Relaxed structures from a DFT study of these cases:
- atomic B on the ferromagnetic Co(0001) surface; 2.1 B atoms/nm²
- subsurface interstitial B under the ferromagnetic Co(0001) surface; 2.1 B atoms/nm²
- inward diffusion of B at the ferromagnetic Co(0001) surface; 2.1 B atoms/nm²
- outward diffusion of B at the ferromagnetic Co(0001) surface; 2.1 B atoms/nm²
- the transition state for diffusion of B into the ferromagnetic Co(0001) surface; 2.1 B atoms/nm²

They can include metastable forms, forms that only their symmetry keeps from distorting, and reference structures, such as a clean host or a free molecule. Many lattices were held, and may come from another functional. Learned potentials proposed many of the starting structures, and made any amorphous part.

A slab (1 B and 54 Co atoms, net moment 83.5 μB), relaxed in rev-vdW-DF2 with the first 18 atoms held:
55
Lattice="7.4199 0 0 -3.7099 6.4258 0 0 0 23.5" pbc="T T F"
Co 0 1.428 5.5
Co 2.473 1.428 5.5
Co 4.947 1.428 5.5
Co -1.237 3.57 5.5
Co 1.237 3.57 5.5
Co 3.71 3.57 5.5
Co -2.473 5.712 5.5
Co 0 5.712 5.5
Co 2.473 5.712 5.5
Co 1.237 0.714 7.497
Co 3.71 0.714 7.497
Co 6.183 0.714 7.497
Co 0 2.856 7.497
Co 2.473 2.856 7.497
Co 4.947 2.856 7.497
Co -1.237 4.998 7.497
Co 1.237 4.998 7.497
Co 3.71 4.998 7.497
Co 0 1.428 9.513
Co 2.475 1.426 9.514
Co 4.945 1.426 9.514
Co -1.236 3.572 9.514
Co 1.236 3.572 9.514
Co 3.71 3.57 9.511
Co -2.471 5.712 9.514
Co 0 5.712 9.527
Co 2.471 5.712 9.514
Co 1.232 0.717 11.493
Co 3.71 0.714 11.501
Co 6.188 0.717 11.493
Co 0 2.85 11.493
Co 2.474 2.856 11.488
Co 4.946 2.856 11.488
Co -1.236 4.998 11.501
Co 1.236 4.998 11.501
Co 3.71 4.997 11.487
Co 0 1.428 13.536
Co 2.465 1.426 13.502
Co 4.955 1.426 13.502
Co -1.231 3.564 13.502
Co 1.231 3.564 13.502
Co 3.71 3.57 13.512
Co -2.476 5.72 13.502
Co 0 5.712 13.532
Co 2.476 5.72 13.502
Co 2.472 2.856 15.443
Co 4.948 2.856 15.443
Co 3.71 5 15.444
Co 1.239 0.713 15.471
Co 6.181 0.713 15.471
Co 3.71 0.784 15.48
Co 0 2.859 15.471
Co -1.297 4.964 15.481
Co 1.297 4.964 15.48
B 0 5.712 16.622

A slab (1 B and 54 Co atoms, net moment 83.8 μB), relaxed in rev-vdW-DF2 with the first 18 atoms held:
55
Lattice="7.4199 0 0 -3.7099 6.4258 0 0 0 23.5" pbc="T T F"
Co 0 1.428 5.5
Co 2.473 1.428 5.5
Co 4.947 1.428 5.5
Co -1.237 3.57 5.5
Co 1.237 3.57 5.5
Co 3.71 3.57 5.5
Co -2.473 5.712 5.5
Co 0 5.712 5.5
Co 2.473 5.712 5.5
Co 1.237 0.714 7.497
Co 3.71 0.714 7.497
Co 6.183 0.714 7.497
Co 0 2.856 7.497
Co 2.473 2.856 7.497
Co 4.947 2.856 7.497
Co -1.237 4.998 7.497
Co 1.237 4.998 7.497
Co 3.71 4.998 7.497
Co 0.001 1.427 9.514
Co 2.474 1.428 9.515
Co 4.946 1.427 9.514
Co -1.236 3.571 9.514
Co 1.237 3.57 9.513
Co 3.709 3.57 9.513
Co -2.473 5.712 9.515
Co 0 5.712 9.515
Co 2.473 5.711 9.513
Co 1.238 0.713 11.494
Co 3.709 0.713 11.494
Co 6.184 0.712 11.491
Co 0.002 2.857 11.492
Co 2.474 2.855 11.498
Co 4.945 2.857 11.492
Co -1.236 4.999 11.495
Co 1.236 4.998 11.498
Co 3.711 4.998 11.498
Co -0.001 1.429 13.49
Co 2.474 1.428 13.521
Co 4.949 1.429 13.49
Co -1.236 3.567 13.491
Co 1.24 3.571 13.512
Co 3.708 3.571 13.512
Co -2.473 5.712 13.521
Co 0.001 5.711 13.521
Co 2.474 5.709 13.512
Co 6.184 0.716 15.445
Co -0.002 2.854 15.445
Co 4.949 2.854 15.445
Co 1.197 0.736 15.502
Co 3.751 0.736 15.502
Co 2.474 2.855 15.464
Co -1.236 4.952 15.503
Co 1.237 4.997 15.464
Co 3.711 4.997 15.463
B 2.475 0.001 16.693

A slab (1 B and 54 Co atoms, net moment 83.5 μB), relaxed in rev-vdW-DF2 with the first 18 atoms held:
55
Lattice="7.4199 0 0 -3.7099 6.4258 0 0 0 23.5" pbc="T T F"
Co 0 1.428 5.5
Co 2.473 1.428 5.5
Co 4.947 1.428 5.5
Co -1.237 3.57 5.5
Co 1.237 3.57 5.5
Co 3.71 3.57 5.5
Co -2.473 5.712 5.5
Co 0 5.712 5.5
Co 2.473 5.712 5.5
Co 1.237 0.714 7.497
Co 3.71 0.714 7.497
Co 6.183 0.714 7.497
Co 0 2.856 7.497
Co 2.473 2.856 7.497
Co 4.947 2.856 7.497
Co -1.237 4.998 7.497
Co 1.237 4.998 7.497
Co 3.71 4.998 7.497
Co 0 1.427 9.515
Co 2.472 1.427 9.523
Co 4.939 1.43 9.519
Co -1.241 3.568 9.501
Co 1.246 3.571 9.517
Co 3.708 3.562 9.519
Co -2.474 5.712 9.515
Co 0.006 5.72 9.517
Co 2.475 5.713 9.503
Co 1.241 0.717 11.491
Co 3.698 0.726 11.528
Co 6.165 0.71 11.476
Co 2.478 2.84 11.528
Co 0.007 2.877 11.468
Co 4.957 2.862 11.508
Co -1.215 4.993 11.468
Co 1.245 5.002 11.499
Co 3.697 4.984 11.476
Co -0.051 1.475 13.398
Co -2.458 5.644 13.398
Co 4.935 1.445 13.523
Co -1.207 3.587 13.528
Co 1.255 3.578 13.511
Co 3.719 3.552 13.523
Co 0.016 5.724 13.511
Co 2.496 5.725 13.525
Co 2.403 1.387 13.662
B 0.707 0.409 14.854
Co 3.809 0.739 15.515
Co 6.205 0.734 15.494
Co 0.076 2.818 15.462
Co 2.545 2.929 15.515
Co 5.015 2.895 15.468
Co 1.25 5.005 15.462
Co 3.739 5.006 15.494
Co -1.232 5.082 15.462
Co 1.646 0.95 16.359

A slab (1 B and 54 Co atoms, net moment 83.7 μB), relaxed in rev-vdW-DF2 with the first 18 atoms held:
55
Lattice="7.4199 0 0 -3.7099 6.4258 0 0 0 23.5" pbc="T T F"
Co 0 1.428 5.5
Co 2.473 1.428 5.5
Co 4.947 1.428 5.5
Co -1.237 3.57 5.5
Co 1.237 3.57 5.5
Co 3.71 3.57 5.5
Co -2.473 5.712 5.5
Co 0 5.712 5.5
Co 2.473 5.712 5.5
Co 1.237 0.714 7.497
Co 3.71 0.714 7.497
Co 6.183 0.714 7.497
Co 0 2.856 7.497
Co 2.473 2.856 7.497
Co 4.947 2.856 7.497
Co -1.237 4.998 7.497
Co 1.237 4.998 7.497
Co 3.71 4.998 7.497
Co 0 1.432 9.508
Co 2.476 1.429 9.509
Co 4.944 1.429 9.509
Co -1.236 3.57 9.521
Co 1.236 3.57 9.521
Co 3.71 3.567 9.509
Co -2.47 5.71 9.508
Co 0 5.711 9.521
Co 2.47 5.71 9.508
Co 1.228 0.709 11.482
Co 3.71 0.708 11.495
Co 6.192 0.709 11.482
Co 0 2.857 11.504
Co 2.468 2.859 11.495
Co 4.952 2.859 11.495
Co -1.236 4.997 11.504
Co 1.236 4.997 11.504
Co 3.71 5.008 11.482
Co 0 1.419 13.515
Co 2.421 1.398 13.462
Co 4.999 1.398 13.462
Co -1.229 3.574 13.534
Co 1.229 3.574 13.535
Co 3.71 3.63 13.464
Co -2.481 5.716 13.515
Co 0 5.704 13.535
Co 2.481 5.716 13.515
B 3.709 2.14 14.691
Co 1.222 0.706 15.491
Co 6.198 0.706 15.491
Co 0 2.845 15.46
Co -1.246 5.004 15.46
Co 1.246 5.004 15.46
Co 3.71 5.016 15.492
Co 3.71 0.551 15.688
Co 2.333 2.938 15.685
Co 5.087 2.938 15.684

A slab (1 B and 54 Co atoms, net moment 83.7 μB), relaxed in rev-vdW-DF2 with the first 18 atoms held:
55
Lattice="7.4199 0 0 -3.7099 6.4258 0 0 0 23.5" pbc="T T F"
Co 0 1.428 5.5
Co 2.473 1.428 5.5
Co 4.947 1.428 5.5
Co -1.237 3.57 5.5
Co 1.237 3.57 5.5
Co 3.71 3.57 5.5
Co -2.473 5.712 5.5
Co 0 5.712 5.5
Co 2.473 5.712 5.5
Co 1.237 0.714 7.497
Co 3.71 0.714 7.497
Co 6.183 0.714 7.497
Co 0 2.856 7.497
Co 2.473 2.856 7.497
Co 4.947 2.856 7.497
Co -1.237 4.998 7.497
Co 1.237 4.998 7.497
Co 3.71 4.998 7.497
Co 0 1.428 9.512
Co 2.473 1.428 9.515
Co 4.947 1.428 9.515
Co -1.238 3.569 9.514
Co 1.238 3.569 9.514
Co 3.71 3.57 9.515
Co -2.474 5.712 9.512
Co 0 5.713 9.514
Co 2.474 5.712 9.512
Co 1.237 0.714 11.497
Co 3.71 0.716 11.495
Co 6.183 0.714 11.497
Co 0 2.855 11.491
Co 2.476 2.855 11.495
Co 4.944 2.855 11.495
Co -1.238 4.998 11.491
Co 1.238 4.998 11.491
Co 3.71 4.997 11.497
Co 0 1.425 13.511
Co 2.471 1.427 13.52
Co 4.948 1.427 13.52
Co -1.237 3.57 13.488
Co 1.236 3.57 13.487
Co 3.71 3.572 13.52
Co -2.476 5.714 13.512
Co 0 5.712 13.488
Co 2.476 5.714 13.511
Co 0 2.858 15.442
Co -1.235 4.997 15.442
Co 1.235 4.997 15.442
Co 1.237 0.714 15.465
Co 3.71 0.666 15.501
Co 6.183 0.714 15.464
Co 2.431 2.88 15.5
Co 4.988 2.879 15.501
Co 3.71 4.997 15.465
B 3.708 2.143 16.687

A slab (1 B and 54 Co atoms, net moment 83.2 μB), relaxed in rev-vdW-DF2 with the first 18 atoms held:
55
Lattice="7.4199 0 0 -3.7099 6.4258 0 0 0 23.5" pbc="T T F"
Co 0 1.428 5.5
Co 2.473 1.428 5.5
Co 4.947 1.428 5.5
Co -1.237 3.57 5.5
Co 1.237 3.57 5.5
Co 3.71 3.57 5.5
Co -2.473 5.712 5.5
Co 0 5.712 5.5
Co 2.473 5.712 5.5
Co 1.237 0.714 7.497
Co 3.71 0.714 7.497
Co 6.183 0.714 7.497
Co 0 2.856 7.497
Co 2.473 2.856 7.497
Co 4.947 2.856 7.497
Co -1.237 4.998 7.497
Co 1.237 4.998 7.497
Co 3.71 4.998 7.497
Co 0 1.443 9.507
Co 2.488 1.436 9.495
Co 4.932 1.437 9.495
Co -1.235 3.571 9.531
Co 1.235 3.571 9.531
Co 3.71 3.553 9.495
Co -2.461 5.705 9.507
Co 0 5.709 9.531
Co 2.461 5.705 9.507
Co 1.313 0.758 11.435
Co 6.107 0.758 11.435
Co 3.71 4.91 11.435
Co 3.71 0.718 11.528
Co 0 2.867 11.53
Co 2.477 2.854 11.528
Co 4.943 2.854 11.528
Co -1.227 4.992 11.53
Co 1.227 4.992 11.53
B 0 0 12.555
Co 2.482 1.433 13.571
Co 4.938 1.433 13.571
Co -1.235 3.571 13.583
Co 1.235 3.571 13.583
Co 3.71 3.56 13.571
Co 0 5.71 13.583
Co 0 1.524 13.672
Co -2.39 5.664 13.672
Co 2.39 5.664 13.672
Co 3.71 0.718 15.527
Co 2.477 2.854 15.527
Co 4.943 2.854 15.527
Co 1.25 0.721 15.569
Co 6.17 0.721 15.57
Co 0 2.877 15.588
Co -1.218 4.987 15.588
Co 1.218 4.987 15.588
Co 3.71 4.983 15.569

A slab (1 B and 54 Co atoms, net moment 83.2 μB), relaxed in rev-vdW-DF2 with the first 18 atoms held:
55
Lattice="7.4199 0 0 -3.7099 6.4258 0 0 0 23.5" pbc="T T F"
Co 0 1.428 5.5
Co 2.473 1.428 5.5
Co 4.947 1.428 5.5
Co -1.237 3.57 5.5
Co 1.237 3.57 5.5
Co 3.71 3.57 5.5
Co -2.473 5.712 5.5
Co 0 5.712 5.5
Co 2.473 5.712 5.5
Co 1.237 0.714 7.497
Co 3.71 0.714 7.497
Co 6.183 0.714 7.497
Co 0 2.856 7.497
Co 2.473 2.856 7.497
Co 4.947 2.856 7.497
Co -1.237 4.998 7.497
Co 1.237 4.998 7.497
Co 3.71 4.998 7.497
Co 0 1.425 9.509
Co 2.474 1.428 9.52
Co 4.946 1.428 9.52
Co -1.24 3.568 9.509
Co 1.24 3.568 9.509
Co 3.71 3.569 9.52
Co -2.476 5.713 9.509
Co 0 5.716 9.509
Co 2.476 5.713 9.509
Co 1.242 0.717 11.495
Co 3.71 0.717 11.504
Co 6.178 0.717 11.495
Co 0 2.864 11.482
Co 2.476 2.855 11.504
Co 4.944 2.855 11.504
Co -1.229 4.994 11.483
Co 1.229 4.994 11.482
Co 3.71 4.992 11.495
Co 2.478 1.431 13.532
Co 4.942 1.431 13.532
Co 0 1.49 13.463
Co -1.228 3.575 13.514
Co 1.228 3.575 13.514
Co 3.71 3.564 13.532
Co -2.419 5.681 13.463
Co 0 5.702 13.514
Co 2.419 5.681 13.463
B 0 0 14.692
Co 3.71 0.703 15.455
Co 0 2.872 15.492
Co 2.464 2.861 15.455
Co 4.956 2.861 15.455
Co -1.223 4.99 15.492
Co 1.223 4.99 15.492
Co 1.379 0.796 15.687
Co 6.041 0.796 15.688
Co 3.71 4.834 15.687
